Relaxed point defects in Ba5Hf3C2O10 (Pmma)

Each is one defect in a periodic cell, named by the atoms that it adds and removes. Nearby atoms may have rearranged, and its site needn't be the most stable one. Unless it was free, the lattice is the bulk crystal's, which may come from another functional.

O in place of one C atom (Ba30C11Hf18O61, charge -2), relaxed in r2SCAN:
120
Lattice="8.3593 -4.1807 0 -8.3593 -8.3614 0 0 0 -19.4297" pbc="T T T"
Hf -6.275 -8.363 -19.418
O -4.183 -8.365 -19.421
O -0.003 -8.363 -19.417
Hf 2.088 -8.367 -19.418
O -6.272 -6.274 -19.398
O 2.085 -6.273 -19.405
O -4.18 -4.185 -19.424
O -0.002 -4.185 -19.423
Hf 2.088 -4.183 -19.421
O 4.176 -4.183 -19.426
O 2.085 -2.095 -19.402
O -0.005 -0.004 -19.416
Ba -0.003 -6.281 -17.353
Ba 4.168 -6.277 -17.354
O -2.091 -4.193 -17.372
O 6.251 -4.177 -17.364
Ba -0.004 -2.087 -17.356
Ba 4.167 -2.09 -17.355
Ba -0.003 -10.458 -17.348
O -6.269 -8.378 -17.319
O -2.104 -8.369 -17.342
O 2.079 -8.353 -17.323
Ba -4.193 -6.279 -17.345
O 2.084 -4.184 -17.311
O -2.11 -10.454 -15.285
O 2.08 -10.458 -15.258
O -0.014 -8.362 -15.253
O 4.165 -8.365 -15.267
O -2.101 -6.283 -15.28
O 6.257 -6.276 -15.315
Hf -2.1 -4.188 -15.251
O -0.003 -4.186 -15.253
O 8.345 -4.189 -15.27
Hf -6.291 -8.356 -15.171
O -4.193 -8.368 -15.218
Hf -2.098 -8.372 -15.221
Hf 2.073 -8.375 -15.176
O 2.078 -6.273 -15.2
Hf 2.08 -4.186 -15.188
O 4.158 -4.183 -15.244
Hf 6.253 -4.182 -15.237
O 2.076 -2.095 -15.197
Ba -4.144 -10.447 -13.288
Ba -0.071 -6.283 -13.294
Ba 4.237 -6.322 -13.258
Ba -4.148 -6.247 -13.267
Ba -0.104 -2.077 -13.278
Ba -0.048 -10.472 -13.187
O -2.077 -8.388 -13.167
O -2.106 -4.168 -13.247
O 6.261 -4.201 -13.228
O 2.07 -8.414 -13.13
O -6.324 -8.319 -13.114
O 2.075 -4.185 -13.079
O -0.047 -10.434 -10.53
C -4.131 -6.304 -10.351
C 0.009 -6.256 -10.371
Ba 2.093 -4.191 -10.435
C 4.1 -2.082 -10.367
C 4.078 -6.312 -10.331
C -0.014 -2.116 -10.342
Ba -6.44 -8.196 -10.073
Ba 1.956 -8.524 -9.986
Ba -1.937 -8.519 -9.891
C -4.229 -10.402 -9.112
C 0.066 -10.432 -9.105
C -4.103 -6.319 -9.095
C 4.257 -6.264 -9.088
C 0.009 -6.246 -9.115
Ba 6.357 -4.055 -9.124
C -0.026 -2.114 -9.087
Ba -2.105 -4.208 -8.994
Ba 0.089 -10.388 -6.406
O -2.077 -4.207 -6.342
O 6.262 -4.168 -6.338
Ba -4.22 -10.405 -6.177
O -6.229 -8.391 -6.197
O -2.106 -8.338 -6.239
O 2.097 -8.33 -6.212
Ba -4.212 -6.347 -6.162
Ba 0.058 -6.318 -6.163
O 2.092 -4.182 -6.185
Ba 4.093 -6.247 -6.142
Ba 0.113 -2.077 -6.144
Hf 6.285 -4.166 -4.271
O -2.1 -10.459 -4.17
Hf -6.272 -8.351 -4.19
Hf -2.073 -8.376 -4.233
Hf 2.093 -8.375 -4.198
O -2.082 -6.264 -4.176
O -4.165 -4.179 -4.181
Hf -2.087 -4.184 -4.248
O -0.004 -4.178 -4.175
Hf 2.098 -4.18 -4.187
O 4.194 -4.186 -4.167
O -2.084 -2.092 -4.233
O 0 -0.02 -4.176
O -4.171 -8.363 -4.128
O 0.009 -8.352 -4.145
O -6.249 -6.271 -4.13
O 2.096 -6.273 -4.111
O 2.098 -2.092 -4.11
Ba -4.175 -10.451 -2.092
Ba -0.008 -10.455 -2.099
O -6.286 -8.357 -2.055
O -2.081 -8.364 -2.071
O 2.099 -8.368 -2.058
Ba -4.171 -6.28 -2.088
Ba -0.004 -6.279 -2.091
Ba 4.19 -6.268 -2.092
O -2.089 -4.169 -2.107
O 2.086 -4.185 -2.051
O 6.277 -4.195 -2.102
Ba -0.007 -2.087 -2.088
O -2.094 -10.456 -0.009
Hf -2.092 -8.367 -0.005
O -2.091 -6.273 -0.008
Hf -2.092 -4.184 -0.015
Hf 6.266 -4.183 -0.015
O -2.091 -2.095 -0.006

O in place of one C atom (Ba30C11Hf18O61, charge +1, atomic moments summing to 0.5 μB), loosely relaxed in r2SCAN:
120
Lattice="8.3593 -4.1807 0 -8.3593 -8.3614 0 0 0 -19.4297" pbc="T T T"
O 2.085 -10.455 -19.394
Hf -6.274 -8.365 -19.415
O -0.006 -8.366 -19.427
Hf 2.085 -8.364 -19.409
O 2.085 -6.274 -19.393
Hf 2.085 -4.184 -19.411
O 2.087 -2.093 -19.394
Ba 0.003 -10.455 -17.373
O -2.098 -8.365 -17.384
Ba -4.189 -6.274 -17.371
Ba 0.003 -6.275 -17.372
Ba 4.169 -6.277 -17.372
O -2.1 -4.189 -17.385
O 6.268 -4.188 -17.388
Ba 0.006 -2.1 -17.377
Ba 4.17 -2.099 -17.374
O -6.266 -8.365 -17.308
O 2.089 -8.367 -17.304
O 2.09 -4.188 -17.308
O -2.075 -10.46 -15.336
O -8.346 -8.363 -15.259
Hf -2.088 -8.37 -15.276
O 0.009 -8.377 -15.261
O -2.087 -6.282 -15.323
Hf -2.09 -4.189 -15.279
O 0.007 -4.191 -15.266
O 4.175 -4.188 -15.259
Hf 6.274 -4.189 -15.287
O -2.087 -2.097 -15.331
Hf -6.264 -8.373 -15.213
O -4.184 -8.37 -15.249
Hf 2.089 -8.368 -15.202
O -6.272 -6.281 -15.174
O 2.092 -6.28 -15.175
O -4.19 -4.191 -15.25
Hf 2.088 -4.188 -15.2
O 2.089 -2.096 -15.184
Ba -0.101 -10.466 -13.353
Ba -4.054 -10.482 -13.343
O -2.068 -8.399 -13.253
Ba -4.067 -6.267 -13.323
Ba -0.109 -6.276 -13.324
Ba 4.293 -6.27 -13.319
O -2.093 -4.185 -13.264
O 6.286 -4.171 -13.265
Ba -0.114 -2.105 -13.327
O -6.276 -8.36 -13.07
O 2.065 -8.388 -13.061
O 2.085 -4.181 -13.076
Ba -6.176 -8.466 -10.566
Ba 2.103 -8.318 -10.489
Ba 2.071 -4.191 -10.491
O 0.139 -10.614 -10.402
C 4.181 -2.132 -10.352
C -4.324 -6.274 -10.324
C 0.031 -6.298 -10.343
C 4.114 -6.267 -10.34
C 0.061 -2.04 -10.342
C -0.015 -10.31 -9.235
C -4.041 -10.447 -9.107
C -4.155 -6.272 -9.082
C -0.072 -6.299 -9.093
C 4.216 -6.288 -9.091
C -0.04 -2.05 -9.091
Ba -2.161 -8.278 -8.856
Ba -2.083 -4.172 -8.938
Ba 6.226 -4.24 -8.92
O -2.089 -8.363 -6.357
O -2.096 -4.182 -6.354
O 6.262 -4.177 -6.368
O 2.07 -8.374 -6.163
O -6.299 -8.329 -6.181
O 2.084 -4.179 -6.167
Ba 0.093 -10.434 -6.091
Ba 0.106 -6.261 -6.106
Ba 4.056 -6.28 -6.107
Ba -4.311 -6.249 -6.091
Ba 0.097 -2.093 -6.108
Ba 4.059 -2.099 -6.11
O -2.098 -10.45 -4.259
Hf -6.282 -8.357 -4.157
O -4.184 -8.359 -4.184
Hf -2.103 -8.357 -4.22
O -0.021 -8.368 -4.171
O 4.176 -8.36 -4.167
O -2.099 -6.272 -4.247
O 6.257 -6.269 -4.249
Hf -2.097 -4.18 -4.23
O -0.017 -4.179 -4.168
Hf 2.082 -4.178 -4.151
O 4.18 -4.177 -4.172
Hf 6.26 -4.181 -4.229
O 8.339 -4.172 -4.178
O 2.066 -10.449 -4.095
Hf 2.076 -8.359 -4.142
O 2.078 -6.271 -4.099
O 2.077 -2.085 -4.11
Ba -0.013 -10.456 -2.06
O -2.101 -8.366 -2.123
Ba -4.18 -6.27 -2.058
Ba -0.014 -6.268 -2.057
Ba 4.18 -6.272 -2.058
O -2.097 -4.182 -2.122
O 6.263 -4.181 -2.126
Ba -0.013 -2.093 -2.06
Ba 4.179 -2.093 -2.062
O -6.275 -8.364 -2.05
O 2.08 -8.363 -2.041
O 2.084 -4.178 -2.045
O -2.095 -10.455 -0.035
O -4.185 -8.365 -0.002
Hf -2.096 -8.364 -0.017
O 4.174 -8.365 -0.001
O -2.096 -6.275 -0.036
O 6.264 -6.275 -0.037
Hf -2.095 -4.184 -0.02
O -0.005 -4.184 0.002
O 4.176 -4.184 -0.001
Hf 6.265 -4.185 -0.022
O -0.004 -0.003 -0.001

O in place of one C atom (Ba30C11Hf18O61, charge -1, atomic moments summing to 0.5 μB), loosely relaxed in r2SCAN:
120
Lattice="8.3593 -4.1807 0 -8.3593 -8.3614 0 0 0 -19.4297" pbc="T T T"
Hf -6.272 -8.364 -19.417
O -0.003 -8.367 -19.426
Hf 2.088 -8.366 -19.415
O -6.273 -6.276 -19.401
O 2.087 -6.274 -19.405
Hf 2.088 -4.184 -19.415
O 2.088 -2.093 -19.402
O -2.105 -8.371 -17.376
Ba -4.195 -6.278 -17.352
Ba 0.004 -6.28 -17.359
Ba 4.165 -6.28 -17.356
O -2.1 -4.188 -17.377
O 6.267 -4.181 -17.375
Ba 0.002 -2.092 -17.358
Ba 4.167 -2.093 -17.357
Ba 0.004 -10.458 -17.348
O -6.275 -8.369 -17.312
O 2.088 -8.366 -17.319
O 2.086 -4.186 -17.313
O -2.095 -10.459 -15.31
Hf -2.092 -8.373 -15.253
O -0.004 -8.37 -15.282
O -2.098 -6.279 -15.316
O 6.261 -6.278 -15.323
Hf -2.098 -4.189 -15.258
O 0.001 -4.19 -15.258
O 4.162 -4.187 -15.258
Hf -6.281 -8.362 -15.174
O -4.195 -8.371 -15.24
Hf 2.071 -8.377 -15.172
O 4.161 -8.37 -15.244
O -6.276 -6.282 -15.208
O 2.082 -6.279 -15.193
Hf 2.084 -4.189 -15.185
Hf 6.261 -4.185 -15.25
O 2.081 -2.096 -15.19
O -0.002 -0.006 -15.244
Ba -4.095 -10.447 -13.291
Ba -4.1 -6.264 -13.274
Ba -0.101 -6.293 -13.288
Ba 4.253 -6.303 -13.273
Ba -0.108 -2.096 -13.292
Ba -0.1 -10.461 -13.207
O -2.075 -8.373 -13.24
O -2.09 -4.18 -13.248
O 6.252 -4.196 -13.238
O -6.289 -8.353 -13.079
O 2.025 -8.396 -13.1
O 2.082 -4.183 -13.084
O 0.064 -10.609 -10.49
Ba -6.326 -8.285 -10.353
Ba 2.108 -4.192 -10.447
C 4.084 -2.059 -10.355
C -4.243 -6.252 -10.339
C 4.06 -6.317 -10.349
C 0.034 -6.223 -10.343
C 0.064 -2.09 -10.339
Ba 1.944 -8.481 -10.248
C -0.051 -10.331 -9.172
C -4.125 -10.459 -9.109
C -4.142 -6.291 -9.087
C 4.219 -6.256 -9.105
C -0.069 -6.239 -9.094
Ba 6.371 -4.118 -9.075
C -0.045 -2.132 -9.09
Ba -2.039 -8.399 -8.954
Ba -2.128 -4.173 -9
Ba 0.14 -10.427 -6.318
O -2.095 -8.343 -6.34
O -2.095 -4.187 -6.348
O 6.285 -4.195 -6.349
O -6.265 -8.379 -6.195
O 2.122 -8.336 -6.189
O 2.091 -4.183 -6.181
Ba -4.269 -6.279 -6.135
Ba 0.108 -6.264 -6.14
Ba 4.09 -6.261 -6.147
Ba 0.101 -2.09 -6.135
Ba 4.088 -2.097 -6.146
Hf -2.079 -8.369 -4.254
Hf 6.286 -4.171 -4.267
O -2.094 -10.451 -4.242
Hf -6.271 -8.355 -4.184
O -4.168 -8.359 -4.176
O -0.001 -8.356 -4.19
Hf 2.09 -8.368 -4.18
O -2.084 -6.27 -4.23
O -4.166 -4.182 -4.166
Hf -2.088 -4.18 -4.244
O -0.004 -4.18 -4.175
Hf 2.097 -4.179 -4.169
O 4.194 -4.182 -4.18
O -2.086 -2.091 -4.234
O -0.001 -0.005 -4.176
O -6.261 -6.272 -4.127
O 2.095 -6.27 -4.104
O 2.094 -2.09 -4.108
Ba -4.168 -10.45 -2.084
Ba -0.007 -10.456 -2.099
O -6.269 -8.358 -2.057
O -2.083 -8.368 -2.118
O 2.082 -8.371 -2.057
Ba -4.17 -6.275 -2.079
Ba -0.01 -6.276 -2.077
Ba 4.192 -6.272 -2.08
O -2.085 -4.18 -2.116
O 2.092 -4.18 -2.052
O 6.273 -4.179 -2.118
Ba -0.01 -2.087 -2.077
O -2.091 -10.455 -0.029
O -4.182 -8.366 -0.004
Hf -2.092 -8.366 -0.017
O -2.091 -6.275 -0.028
O -4.181 -4.185 -0.005
Hf -2.092 -4.185 -0.017
O -0.002 -4.184 0.002
O 4.177 -4.184 0.001
Hf 6.267 -4.183 -0.019
O -2.092 -2.094 -0.026
O -0.002 -0.003 -0.001
